Relaxed crystal structures

K2LiAs (Cmcm), relaxed in r2SCAN+rVV10:
{"group": "Cmcm", "cell": {"a": 9.996, "b": 8.056, "c": 5.919}, "sites": [["K", "8g", 0.167, 0.3679, 0.25], ["Li", "4a", 0, 0, 0], ["As", "4c", 0, 0.7549, 0.25]]}

Na2LiP (Cmcm), relaxed in r2SCAN+rVV10:
{"group": "Cmcm", "cell": {"a": 8.546, "b": 7.42, "c": 5.248}, "sites": [["Na", "8g", 0.1693, 0.3676, 0.25], ["Li", "4a", 0, 0, 0], ["P", "4c", 0, 0.7363, 0.25]]}

Cs2AuSb (Cmcm), relaxed in r2SCAN+rVV10:
{"group": "Cmcm", "cell": {"a": 11.551, "b": 7.96, "c": 7.077}, "sites": [["Cs", "8g", 0.1671, 0.3235, 0.25], ["Au", "4a", 0, 0, 0], ["Sb", "4c", 0, 0.7515, 0.25]]}

CsAuO2 (Cmcm), relaxed in r2SCAN+rVV10:
{"group": "Cmcm", "cell": {"a": 6.491, "b": 10.16, "c": 5.705}, "sites": [["O", "8g", 0.1995, 0.0565, 0.25], ["Au", "4a", 0, 0, 0], ["Cs", "4c", 0, 0.3411, 0.25]]}

Rb2AgP (Cmcm), relaxed in r2SCAN+rVV10:
{"group": "Cmcm", "cell": {"a": 10.241, "b": 7.858, "c": 6.037}, "sites": [["Rb", "8g", 0.1702, 0.3601, 0.25], ["Ag", "4a", 0, 0, 0], ["P", "4c", 0, 0.7555, 0.25]]}
